Relaxed structures: amorphous SiO2/HfO2 with an oxide layer of 50% Li and 50% Y

Each slab has the added oxide between SiO2 below and HfO2 above. Learned potentials melted, quenched and relaxed it. DFT then relaxed only its middle, for up to 12 steps.

A slab (Hf24Li4O104Si24Y4), relaxed in r2SCAN:
160
Lattice="10.5 0 0 0 10.5 0 0 0 29" pbc="T T F"
O 2.996 5.014 5.436
O 5.366 3.873 5.837
O 5.246 6.572 5.777
Si 4.455 5.193 6.139
O 0.257 4.085 6.401
O 7.318 8.254 6.372
Si 1.819 4.564 6.504
O 7.016 1.911 6.576
O 10.146 8.079 6.726
Si 5.887 7.631 6.862
O 3.101 0.407 6.957
O 2.465 3.141 7.025
Si 5.922 2.995 7.097
O 4.772 8.794 7.115
O 1.563 6.036 7.167
Si 8.675 8.676 7.209
O 8.685 10.321 7.258
O 2.119 8.527 7.543
Si 8.118 1.306 7.61
Si 0.922 7.451 7.606
Si 3.167 1.871 7.705
O 9.255 2.443 7.721
Si 3.418 9.474 7.69
O 4.248 5.209 7.797
O 4.739 2.2 7.853
Si 10.026 3.853 7.854
O 6.521 4.073 8.188
O 6.17 6.789 8.235
O 9.201 5.213 8.254
O 8.483 7.932 8.635
Si 5.619 5.339 8.707
O 7.323 1.287 9.024
O 0.644 3.569 9.008
O 0.328 7.123 9.1
O 2.486 1.594 9.161
Si 9.276 6.598 9.153
O 3.622 9.763 9.293
Si 3.481 0.666 10.099
O 4.912 1.343 10.287
O 5.477 5.292 10.299
Si 6.495 1.173 10.42
Si 0.282 3.32 10.581
O 8.759 6.279 10.643
O 9.186 3.147 10.778
O 0.896 1.937 11.099
O 3.928 7.291 11.112
O 6.789 10.233 11.129
Si 5.205 6.428 11.43
O 6.932 2.306 11.502
O 0.698 4.54 11.503
O 2.885 0.358 11.573
O 6.519 7.383 11.596
O 0.688 9.702 11.682
Si 1.276 0.653 11.946
Si 8.102 7.11 11.854
O 8.979 0.786 12.045
Si 8.479 2.36 12.002
O 8.711 8.625 11.955
Y 2.309 8.247 12.09
Si 7.949 10.046 12.254
O 0.688 6.912 12.546
O 2.615 5.215 12.92
Si 0.987 5.358 12.873
O 5.155 5.712 12.927
Li 10.324 8.491 13.034
O 8.202 6.467 13.316
O 1.222 1.126 13.519
O 8.709 2.888 13.483
Si 3.78 5.826 13.811
O 7.482 10.008 13.802
O 3.558 7.434 14.055
O 1.533 9.059 14.117
O 0.334 4.811 14.238
Y 6.691 7.95 14.583
Si 1.259 0.035 14.7
Y 8.656 4.777 14.71
O 3.87 5.116 15.222
Y 8.254 1.348 15.428
O 4.506 2.261 15.378
O 2.771 0.09 15.492
O 7.217 3.223 15.541
O 10.423 0.103 15.612
O 6.669 5.924 15.723
Hf 3.067 8.492 15.745
O 5.21 8.999 15.771
Hf 5.441 4.019 15.85
Li 1.357 3.996 16.028
O 8.371 8.105 15.962
Si 3.499 1.416 16.271
O 2.138 2.199 16.637
O 1.205 8.136 16.584
O 9.095 5.119 16.855
Hf 9.969 8.894 16.991
O 7.286 0.267 17.078
O 9.353 2.195 17.222
Hf 7.76 6.585 17.414
O 4.348 0.697 17.51
O 3.693 8.042 17.525
O 5.011 4.013 17.692
Hf 5.751 9.537 17.773
O 0.747 3.86 17.98
Hf 0.72 1.629 18.134
O 6.181 7.615 18.282
O 1.913 0.035 18.443
O 9.266 7.631 18.366
O 9.891 10.373 18.385
Hf 9.144 3.954 18.56
Li 0.447 6.784 18.817
Hf 8.219 0.831 18.931
O 7.514 5.228 18.919
O 7.467 2.7 19.014
O 2.316 6.147 19.209
Hf 3.951 7.312 19.291
Hf 3.422 0.769 19.407
Hf 5.935 3.941 19.386
O 7.027 9.858 19.396
O 2.143 2.361 19.543
Hf 1.611 4.351 19.684
O 4.422 9.354 19.718
O 9.951 2.259 19.76
O 10.276 5.314 19.818
O 4.841 2.267 19.898
O 4.934 5.697 19.905
Li 7.492 8.046 19.88
O 3.364 0.538 21.472
O 8.615 0.538 21.461
O 3.366 4.017 21.47
O 8.616 4.016 21.462
O 3.378 7.527 21.467
O 8.629 7.527 21.457
O 0.645 0.529 21.668
O 5.893 0.528 21.667
O 0.646 4.022 21.668
O 5.894 4.022 21.667
O 0.656 7.525 21.658
O 5.904 7.526 21.655
Hf 4.789 5.775 21.949
Hf 10.042 5.773 21.945
Hf 10.042 9.275 21.943
Hf 4.777 2.276 21.958
Hf 10.029 2.275 21.951
Hf 4.789 9.276 21.951
Hf 7.379 7.525 23.043
Hf 2.119 0.526 23.059
Hf 7.372 0.527 23.05
Hf 2.121 4.022 23.058
Hf 7.372 4.022 23.051
Hf 2.127 7.524 23.052
O 3.415 2.277 23.439
O 8.666 2.276 23.43
O 3.423 5.774 23.422
O 8.674 5.774 23.413
O 3.423 9.277 23.423
O 8.674 9.278 23.412
O 0.972 2.275 23.481
O 6.224 2.276 23.48
O 0.982 5.778 23.475
O 6.234 5.78 23.471
O 0.982 9.272 23.474
O 6.235 9.273 23.473

A slab (Hf24Li4O104Si24Y4), relaxed in r2SCAN:
160
Lattice="10.5 0 0 0 10.5 0 0 0 28" pbc="T T F"
O 10.183 8.895 5.002
O 0.717 1.18 5.225
O 9.416 6.224 5.273
O 10.373 3.712 5.351
O 7.665 4.291 5.623
O 4.187 0.811 5.72
Si 0.645 10.102 5.697
O 5.076 3.48 5.765
Si 9.2 7.764 5.768
O 7.568 8.087 5.822
O 2.51 2.918 5.902
Si 9.216 4.729 5.927
O 2.205 9.547 5.853
Si 0.905 2.618 6.028
O 4.89 8.663 6.175
Si 3.995 2.358 6.294
O 5.842 6.102 6.332
Si 6.223 4.49 6.371
Si 3.746 9.859 6.394
Si 6.169 7.696 6.631
O 10.27 10.38 7.031
O 9.73 7.758 7.303
O 0.59 2.769 7.648
O 9.373 4.705 7.557
O 4.166 2.169 7.914
O 6.368 3.982 7.899
Si 9.988 9.17 8.044
O 3.679 10.112 8.014
O 6.127 0.39 8.196
O 6.428 7.874 8.254
Si 10.389 3.931 8.57
Si 4.596 0.791 8.677
O 0.977 9.071 8.665
O 8.571 9.499 8.722
Li 2.379 3.351 8.855
O 1.134 4.813 8.989
Si 7.364 10.464 9.211
Si 5.944 4.279 9.424
O 5.674 5.812 9.433
Li 1.683 6.354 9.599
O 8.022 1.348 9.736
O 9.661 3.301 9.825
Si 6.231 7.274 9.773
O 4.596 3.667 10.092
O 4.527 0.789 10.279
Si 1.174 9.27 10.315
O 7.145 3.822 10.395
O 4.842 7.811 10.444
Si 8.333 2.725 10.491
O 6.653 9.788 10.505
O 1.512 0.358 10.635
O 2.311 8.106 10.566
O 7.509 7.166 10.709
O 2.349 2.985 10.811
O 3.124 5.684 10.906
O 10.368 8.797 11.09
Si 3.547 7.272 11.237
Si 3.511 4.104 11.254
Si 5.534 0.084 11.418
Si 1.765 1.656 11.628
O 8.574 2.649 12.071
Y 9.018 7.53 12.202
O 6.244 1.193 12.304
O 0.389 2.205 12.308
O 4.627 9.61 12.318
Li 7.576 4.344 12.538
O 2.766 1.248 12.794
O 3.917 3.899 12.787
O 9.441 4.94 12.783
O 3.629 7.429 12.816
Li 4.646 2.06 13.027
Si 10.074 3.423 13.1
Y 8.407 0.8 13.337
O 8.137 9.171 13.253
Si 4.681 8.568 13.6
O 5.844 7.38 13.827
O 0.869 4.174 13.939
O 0.849 7.127 14.15
O 6.859 4.432 14.266
O 9.227 2.781 14.397
O 8.625 6.851 14.415
O 0.011 10.454 14.35
O 5.822 9.671 14.506
Y 2.332 0.296 14.684
Y 2.821 3.781 14.832
Hf 10.193 5.66 14.83
O 3.501 8.849 14.778
O 4.367 1.503 14.887
O 7.043 1.411 15.061
Hf 7.462 8.338 15.057
Hf 5.698 5.801 15.187
Si 5.631 0.593 15.302
O 3.674 5.853 15.37
O 1.589 2.154 15.452
Hf 2.216 7.367 15.534
Hf 7.691 3.269 15.696
Si 10.241 9.967 15.857
O 8.825 9.278 16.171
O 6.557 7.069 16.335
O 1.083 9.084 16.294
O 1.092 5.844 16.372
O 9.095 4.654 16.461
O 5.961 4.242 16.604
O 5.645 0.058 16.792
O 10.242 0.789 16.834
O 2.582 0.461 17.263
O 2.464 3.799 17.285
Hf 1.481 2.074 17.381
O 8.085 2.473 17.689
O 2.549 7.52 17.729
Hf 2.111 5.566 18.252
Hf 9.188 4.161 18.415
Hf 2.126 9.399 18.387
O 5.001 2.314 18.459
Hf 5.566 4.127 18.547
Hf 9.191 0.888 18.609
Hf 5.533 0.477 18.668
O 10.443 2.549 18.692
O 0.363 5.129 19.049
O 7.407 4.728 19.118
O 3.925 5.083 19.07
O 0.365 10.124 19.083
O 7.451 10.469 19.084
O 3.921 9.895 19.161
O 2.145 1.079 20.767
O 5.644 1.077 20.767
O 9.15 1.081 20.769
O 2.143 6.329 20.765
O 5.647 6.325 20.763
O 9.155 6.331 20.766
O 2.141 3.801 20.964
O 5.643 3.799 20.96
O 9.145 3.802 20.96
O 5.645 9.049 20.961
O 2.146 9.052 20.966
O 9.147 9.052 20.965
Hf 0.394 4.918 21.249
Hf 3.892 4.913 21.245
Hf 7.393 4.914 21.248
Hf 0.396 10.167 21.253
Hf 3.894 10.165 21.252
Hf 7.394 10.164 21.252
Hf 5.645 7.575 22.35
Hf 2.141 2.329 22.352
Hf 5.641 2.327 22.352
Hf 9.144 2.331 22.352
Hf 2.145 7.577 22.352
Hf 9.147 7.58 22.354
O 0.394 1.037 22.725
O 3.893 1.032 22.725
O 7.39 1.032 22.723
O 0.394 6.285 22.726
O 3.896 6.28 22.719
O 7.395 6.282 22.719
O 0.39 3.479 22.779
O 3.893 3.473 22.773
O 7.393 3.475 22.775
O 0.397 8.727 22.782
O 3.897 8.722 22.777
O 7.393 8.724 22.778

A slab (Hf24Li4O104Si24Y4), relaxed in r2SCAN:
160
Lattice="10.5 0 0 0 10.5 0 0 0 28" pbc="T T F"
O 1.71 0.561 5.086
O 2.025 3.406 5.213
O 8.828 3.955 5.524
O 2.77 6.049 5.476
O 9.518 6.581 5.466
O 4.935 7.755 5.589
O 2.35 8.626 5.594
O 10.242 9.147 5.56
Si 1.447 2 5.807
O 10.325 1.927 5.929
Si 1.227 9.735 5.929
O 7.623 1.511 6.034
Si 3.375 7.465 6.044
O 7.717 8.217 6.14
Si 2.111 4.739 6.189
Si 9.323 7.994 6.248
Si 8.882 2.516 6.301
Si 9.522 5.212 6.308
Si 6.15 8.318 6.56
O 0.576 4.932 6.688
O 5.924 9.937 6.653
Si 6.875 0.625 7.201
O 2.175 1.933 7.264
O 3.033 4.495 7.485
O 1.116 10.161 7.519
O 8.635 5.38 7.676
O 3.365 7.484 7.669
O 9.944 7.774 7.754
O 8.842 2.826 7.899
O 5.944 7.46 7.94
O 8.086 10.448 8.046
O 5.98 1.523 8.193
Si 1.67 0.915 8.416
Si 8.258 4.146 8.651
Si 4.543 7.228 8.759
O 6.67 3.954 8.874
Si 3.414 4.444 9.055
Si 5.798 2.677 9.277
Si 10.364 8.036 9.349
O 2.782 0.16 9.383
O 0.631 1.545 9.437
O 4.274 3.104 9.377
O 4.348 5.755 9.39
O 1.488 8.332 9.572
Si 8.328 10.314 9.696
O 4.226 8.416 9.828
O 9.694 9.513 9.794
O 2.149 4.3 10.035
Si 2.737 9.186 10.135
O 8.762 4.041 10.169
O 9.848 6.879 10.247
O 8.922 1.418 10.598
O 6.539 2.287 10.685
O 7.126 10.048 10.672
Si 0.092 1.531 10.948
Si 8.056 2.866 11.027
Li 5.72 8.896 11.025
O 0.343 3.007 11.52
Si 1.794 3.794 11.556
O 2.79 9.286 11.738
Li 10.387 6.239 11.785
O 0.547 0.432 12.035
O 2.836 2.718 12.141
O 1.549 5.143 12.376
O 7.985 3.255 12.52
O 5.413 7.916 12.599
Y 6.936 0.728 13.016
O 4.718 0.249 13.053
Hf 3.618 8.561 13.447
O 9.002 1.039 13.529
Hf 3.085 1.257 13.51
Si 10.455 0.474 13.633
O 10.421 6.565 13.682
Si 1.381 5.849 13.893
O 2.538 7.013 13.867
Si 6.358 8.071 13.938
O 7.451 9.264 13.853
Y 7.248 4.555 14.059
O 7.28 6.753 14.178
O 1.101 1.36 14.422
O 6.448 2.352 14.495
O 0.055 9.591 14.501
O 2.837 9.945 14.736
O 3.868 2.26 14.94
O 1.437 4.774 15.045
Y 9.214 7.792 14.965
O 5.141 8.468 14.987
O 5.217 4.548 15.151
Li 0.125 3.458 15.267
Si 5.246 2.93 15.361
O 8.742 4.198 15.406
Hf 1.295 10.288 16.209
O 7.601 8.384 16.621
Y 4.592 9.978 16.577
O 9.851 6.501 16.743
O 3.403 6.422 16.807
O 2.826 1.004 16.881
O 10.077 0.984 16.885
Li 1.67 5.019 16.91
O 6.717 0.482 17.02
O 5.483 2.912 17.008
O 10.348 8.999 17.082
Hf 8.723 4.885 17.219
Hf 4.749 5.093 17.174
O 6.756 5.758 17.153
O 2.535 9.038 17.333
Hf 8.522 10.032 17.391
O 0.06 3.893 17.592
O 3.226 3.957 17.904
O 5.098 8.603 18.167
O 8.117 3.282 18.317
Hf 6.8 7.474 18.34
Hf 6.644 1.911 18.414
Hf 3.259 7.545 18.415
Hf 3.107 2.113 18.468
Hf 10.041 2.246 18.468
Hf 10.112 7.5 18.466
O 1.41 6.666 18.92
O 8.422 8.767 18.926
O 8.404 0.901 18.982
O 4.821 1.133 18.974
O 1.318 1.355 19.021
O 4.93 6.171 18.965
O 8.534 6.204 18.978
O 3.142 2.241 20.629
O 6.642 2.248 20.634
O 10.136 2.245 20.623
O 3.151 7.49 20.624
O 6.657 7.496 20.628
O 10.141 7.491 20.619
O 3.147 4.962 20.825
O 6.646 4.969 20.831
O 10.146 4.963 20.82
O 3.149 10.214 20.816
O 6.647 10.218 20.823
O 10.144 10.217 20.813
Hf 1.395 0.83 21.102
Hf 4.897 0.833 21.114
Hf 8.395 0.837 21.108
Hf 1.396 6.076 21.106
Hf 4.897 6.081 21.113
Hf 8.399 6.084 21.11
Hf 3.143 3.491 22.216
Hf 6.644 3.498 22.22
Hf 10.142 3.492 22.212
Hf 3.148 8.743 22.207
Hf 6.652 8.746 22.212
Hf 10.147 8.745 22.202
O 1.387 2.196 22.577
O 4.89 2.199 22.59
O 8.395 2.203 22.586
O 1.394 4.639 22.64
O 4.891 4.642 22.644
O 8.396 4.646 22.641
O 1.397 7.448 22.572
O 4.902 7.449 22.583
O 8.407 7.452 22.585
O 1.398 9.89 22.627
O 4.897 9.89 22.636
O 8.4 9.896 22.634

A slab (Hf24Li4O104Si24Y4), relaxed in r2SCAN:
160
Lattice="10.5 0 0 0 10.5 0 0 0 29" pbc="T T F"
O 8.546 9.016 5.424
O 9.991 1.163 5.621
O 8.214 6.169 5.654
O 1.482 3.083 6.05
O 9.409 3.753 6.067
O 6.736 4.058 6.25
Si 7.879 7.685 6.188
Si 9.007 10.452 6.176
O 2.165 5.665 6.333
O 6.249 7.796 6.343
O 7.59 0.715 6.393
Si 10.462 2.546 6.41
Si 8.198 4.75 6.497
O 3.49 7.952 6.636
O 4.088 3.887 6.67
Si 2.477 4.132 6.818
O 5.176 10.099 6.859
Si 4.969 8.501 7.081
Si 2.273 7.023 7.231
Si 5.566 3.624 7.298
O 0.841 7.789 7.28
Si 6.334 0.602 7.411
O 9.816 9.944 7.501
O 5.664 2.043 7.611
O 8.616 7.689 7.625
O 10.492 2.224 7.993
Si 10.016 8.405 8.002
O 8.33 4.993 8.114
O 2.137 4.033 8.402
O 5.89 4.426 8.697
O 4.992 8.235 8.67
O 6.987 0.029 8.776
O 2.608 6.528 8.756
Si 7.31 4.896 9.378
Li 4.215 5.681 9.383
Si 0.329 1.881 9.532
O 1.217 0.529 9.622
O 10.154 8.055 9.619
Si 1.633 4.459 9.848
O 0.435 5.533 9.97
O 7.237 6.372 9.976
Si 4.531 8.628 10.15
Si 6.339 0.436 10.271
O 9.454 1.725 10.321
O 7.676 3.659 10.346
O 3.028 9.238 10.265
O 5.152 1.551 10.443
O 1.056 3.053 10.37
Li 2.55 7.082 10.522
Si 10.439 6.878 10.714
O 2.95 4.83 10.769
O 5.612 9.595 10.789
Si 2.051 10.432 10.877
O 4.487 7.204 10.957
Si 8.29 2.396 11.186
O 7.398 1.02 11.339
Si 7.629 6.918 11.479
O 2.883 1.114 11.559
O 9.187 6.375 11.677
O 1.133 7.303 11.743
O 7.628 8.452 11.778
Si 4.39 1.564 11.937
O 1.06 9.84 11.986
O 6.489 6.084 12.321
O 4.292 3.162 12.409
Si 3.211 4.402 12.356
Si 5.046 6.822 12.501
O 8.55 2.986 12.632
O 3.989 5.701 12.993
Si 1.114 8.533 12.971
O 5.006 0.616 13.065
O 1.82 4.188 13.053
O 5.105 8.105 13.403
Y 6.831 9.306 13.641
O 10.27 8.259 13.757
O 2.425 8.479 13.87
Y 9.774 6.235 14.232
Si 8.511 3.223 14.254
Li 5.16 3.62 14.268
O 7.734 7.369 14.509
O 9.99 3.759 14.604
O 7.383 4.351 14.659
O 2.253 1.84 14.932
O 8.123 1.793 14.91
Hf 1.563 3.639 15.016
Y 3.681 0.212 15.108
O 3.555 4.373 15.303
O 5.044 2.056 15.393
O 1.065 5.807 15.394
Y 3.048 6.909 15.483
O 6.088 10.031 15.687
Hf 7.136 6.139 15.848
O 5.233 6.704 15.97
Hf 6.76 1.412 16.265
O 9.097 5.824 16.323
O 3.656 8.87 16.36
Hf 3.972 3.08 16.829
O 1.896 3.642 17.136
Hf 5.397 8.468 17.215
O 3.437 1.205 17.415
O 6.132 3.103 17.485
Hf 0.237 5.845 17.485
O 7.228 7.421 17.503
O 2.035 6.844 17.583
O 7.674 0.581 17.77
O 5.198 9.968 18.631
O 4.004 3.998 18.685
O 0.018 4.312 18.746
O 9.827 7.103 18.692
O 4.731 7.303 18.697
Hf 1.929 3.775 19.169
Hf 3.491 0.494 19.308
Hf 8.033 7.197 19.34
Hf 2.949 7.329 19.321
Hf 6.797 0.398 19.467
Hf 5.872 3.585 19.464
Li 9.023 3.639 19.741
O 5.083 1.72 19.784
O 7.208 5.353 19.803
O 2.492 9.217 19.791
O 2.128 1.943 19.898
O 7.473 2.314 19.929
O 7.451 9.027 19.942
O 2.162 5.59 19.984
O 3.539 0.294 21.569
O 8.792 0.296 21.578
O 3.538 3.798 21.571
O 8.789 3.799 21.578
O 3.54 7.297 21.569
O 8.791 7.295 21.576
O 1.012 0.301 21.769
O 6.264 0.303 21.768
O 1.01 3.801 21.766
O 6.263 3.802 21.769
O 1.013 7.3 21.768
O 6.264 7.302 21.771
Hf 2.126 2.052 22.053
Hf 7.378 2.052 22.061
Hf 2.127 5.551 22.054
Hf 7.379 5.552 22.063
Hf 2.128 9.051 22.054
Hf 7.379 9.052 22.062
Hf 4.791 0.3 23.154
Hf 10.044 0.3 23.161
Hf 4.791 3.801 23.155
Hf 10.044 3.8 23.16
Hf 4.791 7.301 23.156
Hf 10.043 7.3 23.16
O 3.496 2.049 23.524
O 8.748 2.052 23.534
O 3.498 5.552 23.526
O 8.749 5.552 23.536
O 3.498 9.049 23.527
O 8.75 9.048 23.535
O 0.689 2.052 23.582
O 5.937 2.051 23.582
O 0.691 5.55 23.581
O 5.938 5.551 23.583
O 0.69 9.052 23.581
O 5.938 9.053 23.582

A slab (Hf24Li4O104Si24Y4), relaxed in r2SCAN:
160
Lattice="10.5 0 0 0 10.5 0 0 0 29" pbc="T T F"
O 1.194 2.421 5.478
O 9.444 0.815 5.837
O 3.773 2.955 5.903
O 1.853 4.984 5.86
O 1.628 7.661 5.955
O 5.391 8.342 6.112
O 7.312 9.922 6.136
Si 2.246 3.444 6.195
O 3.962 6.274 6.182
O 5.031 0.62 6.252
Si 0.433 1.247 6.299
O 1.341 10.381 6.256
O 9.752 8.802 6.426
Si 2.404 6.354 6.55
O 6.418 5.698 6.683
Si 0.856 8.887 6.694
Si 5.823 9.786 6.725
Si 8.786 10.09 6.689
Si 4.861 2.137 6.81
O 6.269 3.005 6.822
Si 5.295 6.881 6.825
Si 6.443 4.4 7.675
O 0.125 1.775 7.803
O 2.088 3.343 7.794
O 2.34 6.485 8.179
O 1.108 8.76 8.291
O 8.699 10.322 8.304
O 4.353 1.982 8.361
O 5.27 7.155 8.427
O 5.719 9.681 8.354
O 5.158 4.375 8.67
O 7.704 4.504 8.706
Si 0.986 2.712 8.783
Si 1.553 7.498 9.193
Si 5.941 8.342 9.283
O 0.121 3.906 9.43
Si 4.622 3.09 9.506
O 0.197 6.642 9.461
O 7.543 8.409 9.478
Si 8.353 9.804 9.801
O 1.572 1.781 9.986
Si 10.468 5.282 10.245
Si 7.719 4.635 10.327
O 5.777 2.445 10.407
O 7.549 0.526 10.543
O 3.408 3.425 10.51
O 2.283 7.837 10.56
O 8.991 5.454 10.814
O 5.403 8.071 10.787
O 6.46 5.512 10.865
O 9.407 9.311 10.959
O 8.026 3.21 11.104
Si 7.02 1.893 11.238
Si 2.569 2.184 11.233
O 0.949 5.204 11.53
Si 6.288 6.958 11.61
O 3.543 1.13 11.893
O 7.709 7.555 12.006
Si 9.06 8.396 12.291
O 1.584 2.793 12.407
Y 1.849 7.256 12.556
Li 3.425 9.99 12.561
O 6.801 1.832 12.831
O 10.271 7.482 12.773
Si 1.168 4.265 12.872
O 5.456 6.694 12.956
Li 5.055 1.094 13.284
O 2.439 5.148 13.408
O 8.609 9.31 13.575
O 2.472 8.911 13.738
Y 8.179 3.395 13.848
O 10.359 4.29 13.836
O 7.658 5.515 14.139
Si 6.291 6.351 14.334
O 4.362 10.402 14.632
O 6.654 7.848 14.967
Si 8.043 8.841 15.016
O 5.163 5.564 15.15
Si 3.024 9.592 15.104
Hf 3.202 5.321 15.303
Y 9.965 5.89 15.536
O 1.65 6.617 15.518
Li 3.207 1.799 15.643
Li 5.409 9.179 15.716
O 7.515 10.171 15.749
O 2.069 0.23 15.799
O 2.525 3.585 15.768
O 8.031 3.292 15.867
O 9 7.854 15.879
O 3.356 8.509 16.315
O 8.765 5.471 17.347
O 3.39 5.483 17.383
O 6.003 2.054 17.51
O 0.825 5.446 17.535
O 5.912 9.051 17.55
Hf 7.16 0.283 17.64
O 0.776 2.116 17.636
Hf 2.114 7.252 17.553
O 3.295 1.955 17.654
Hf 7.464 3.704 17.735
O 6.2 5.379 17.7
O 0.993 8.974 17.676
Hf 1.901 0.39 17.799
Hf 2.19 3.718 17.845
Y 7.454 7.301 17.782
O 8.475 1.706 18.138
O 8.51 9.479 18.338
O 3.614 7.364 18.947
Hf 4.779 2.044 19.102
Hf 4.801 5.522 19.074
Hf 10.015 5.505 19.101
O 3.43 10.428 19.055
Hf 10.036 2.176 19.206
Hf 10.143 8.836 19.198
Hf 4.8 8.973 19.192
O 3.613 3.818 19.296
O 8.843 3.857 19.299
O 8.94 7.178 19.346
O 0.564 0.283 19.545
O 0.965 7.164 19.535
O 6.071 0.291 19.562
O 6.101 3.655 19.598
O 0.898 3.78 19.6
O 6.075 7.245 19.634
O 4.952 1.989 21.266
O 10.202 1.991 21.265
O 4.95 5.492 21.265
O 10.2 5.492 21.264
O 4.95 8.99 21.264
O 10.201 8.993 21.263
O 2.229 1.984 21.461
O 7.479 1.985 21.462
O 2.229 5.482 21.46
O 7.479 5.483 21.463
O 2.229 8.984 21.46
O 7.479 8.984 21.46
Hf 1.116 0.234 21.749
Hf 6.366 0.233 21.748
Hf 1.116 3.733 21.749
Hf 1.117 7.234 21.747
Hf 6.366 7.234 21.749
Hf 6.366 3.735 21.75
Hf 3.701 5.483 22.85
Hf 8.953 5.484 22.849
Hf 3.702 8.982 22.849
Hf 8.952 8.983 22.849
Hf 3.702 1.983 22.851
Hf 8.953 1.984 22.85
O 4.998 0.235 23.221
O 10.248 0.238 23.222
O 4.997 3.738 23.222
O 10.248 3.739 23.219
O 4.997 7.238 23.222
O 10.248 7.239 23.22
O 2.557 0.233 23.275
O 7.807 0.234 23.273
O 2.556 3.732 23.275
O 7.807 3.733 23.277
O 2.557 7.232 23.273
O 7.808 7.234 23.274

A slab (Hf24Li4O104Si24Y4), relaxed in r2SCAN:
160
Lattice="10.5 0 0 0 10.5 0 0 0 28" pbc="T T F"
O 4.05 3.231 5.045
O 6.595 4.036 5.118
O 1.349 4.02 5.298
O 7.47 6.649 5.309
O 6.12 1.372 5.455
O 3.249 5.728 5.528
O 5.039 7.69 5.464
Si 5.555 2.891 5.63
O 9.084 4.483 5.717
O 6.96 9.418 5.665
Si 2.902 4.169 5.778
Si 7.578 5.099 5.882
Si 6.583 7.89 5.945
O 8.576 0.774 6.137
Si 0.034 3.964 6.282
Si 3.808 7.034 6.292
Si 7.029 0.372 6.391
O 2.605 8.134 6.402
O 0.534 10.145 6.634
O 0.008 2.388 6.67
Si 9.966 0.881 6.947
O 5.448 2.96 7.237
Si 1.488 8.949 7.288
O 2.979 3.756 7.369
O 6.995 5.216 7.418
O 0.316 5.029 7.474
O 6.71 7.757 7.569
O 4.504 6.445 7.666
O 0.514 7.755 7.844
O 6.599 0.377 8.016
Si 6.077 6.374 8.136
Si 4.164 3.02 8.193
O 2.411 9.719 8.374
O 9.461 0.794 8.476
Si 0.559 6.25 8.485
O 3.743 1.508 8.602
Si 2.586 0.561 9.241
O 2.004 6.223 9.223
Li 3.665 7.237 9.344
O 1.266 1.5 9.357
Si 6.37 0.722 9.546
O 4.479 3.936 9.456
O 9.953 6.139 9.678
O 6.148 6.421 9.732
Si 10.333 0.864 9.842
O 7.204 2.005 9.945
O 0.178 9.93 10.502
O 5.579 10.308 10.479
O 8.783 3.993 10.59
O 2.723 10.296 10.675
O 9.566 1.649 10.991
Si 8.234 2.58 11.086
Si 4.592 3.822 11.114
Si 9.441 5.409 11.053
O 3.766 7.645 11.119
Si 6.556 6.013 11.293
O 4.64 2.276 11.415
O 6.063 4.482 11.427
Y 2.095 6.211 11.418
O 8.138 6.235 11.548
Si 1.376 9.722 11.599
O 3.375 4.579 11.822
O 0.155 5.261 12.114
O 1.22 8.214 12.121
Y 4.117 0.483 12.282
O 5.847 6.862 12.441
O 7.599 2.379 12.539
Si 4.493 7.764 12.567
O 1.664 0.194 12.832
O 4.976 9.202 13.097
O 3.414 7.218 13.678
Si 8.22 2.384 14.059
O 9.325 3.526 14.142
Li 0.463 0.53 14.207
O 9.013 0.943 14.22
O 4.223 0.969 14.413
Y 0.776 4.058 14.42
Y 1.356 8.054 14.385
Li 5.719 10.2 14.503
O 10.052 9.256 14.737
O 1.318 5.99 15.115
O 1.825 2.086 15.161
O 7.074 2.399 15.166
O 7.281 9.489 15.156
Si 8.772 10.11 15.158
Si 2.949 0.872 15.333
Li 4.292 7.347 15.428
O 2.255 9.874 15.406
O 8.746 0.098 16.759
O 0.414 4.059 16.774
O 5.68 7.611 16.839
O 3.325 1.048 16.942
O 5.652 4.361 16.941
O 3.008 7.62 16.9
O 2.908 4.242 17.044
O 8.167 4.338 17.024
O 0.522 7.789 16.972
Hf 6.83 2.683 17.133
O 8.213 7.594 17.097
O 0.739 0.697 17.223
O 6.076 0.709 17.155
Hf 1.635 5.932 17.167
Hf 6.965 9.328 17.265
Hf 1.682 2.521 17.414
Hf 6.915 5.972 17.438
Hf 1.656 9.391 17.418
Hf 9.65 0.662 18.543
Hf 9.548 4.169 18.469
Hf 4.285 4.266 18.524
Hf 4.311 7.675 18.502
Hf 9.598 7.683 18.531
Hf 4.551 0.75 18.569
O 0.183 5.888 18.605
O 8.192 2.337 18.736
O 5.454 2.567 18.728
O 5.456 9.371 18.713
O 0.207 2.51 18.829
O 2.913 5.997 18.948
O 5.477 5.998 18.862
O 0.209 9.404 18.888
O 2.977 9.484 18.922
O 2.949 2.473 19.015
O 8.187 5.928 19.032
O 8.171 9.478 18.969
O 4.079 0.706 20.646
O 9.328 0.707 20.639
O 4.077 4.203 20.647
O 9.326 4.204 20.641
O 4.074 7.701 20.64
O 9.324 7.702 20.635
O 1.549 0.706 20.84
O 6.796 0.702 20.837
O 1.546 4.204 20.841
O 6.795 4.201 20.839
O 1.543 7.704 20.829
O 6.794 7.703 20.829
Hf 2.663 2.455 21.131
Hf 7.912 2.453 21.124
Hf 2.66 5.955 21.124
Hf 7.91 5.953 21.118
Hf 2.66 9.453 21.122
Hf 7.91 9.452 21.116
Hf 0.074 0.702 22.227
Hf 5.325 0.7 22.231
Hf 0.071 4.203 22.229
Hf 5.324 4.202 22.232
Hf 0.071 7.703 22.221
Hf 5.323 7.7 22.224
O 4.026 2.456 22.61
O 9.275 2.455 22.601
O 1.216 5.956 22.648
O 4.024 5.956 22.602
O 6.468 5.954 22.646
O 9.273 5.958 22.597
O 6.47 9.449 22.646
O 1.218 9.45 22.646
O 4.026 9.451 22.596
O 9.275 9.454 22.592
O 6.469 2.45 22.65
O 1.217 2.454 22.654
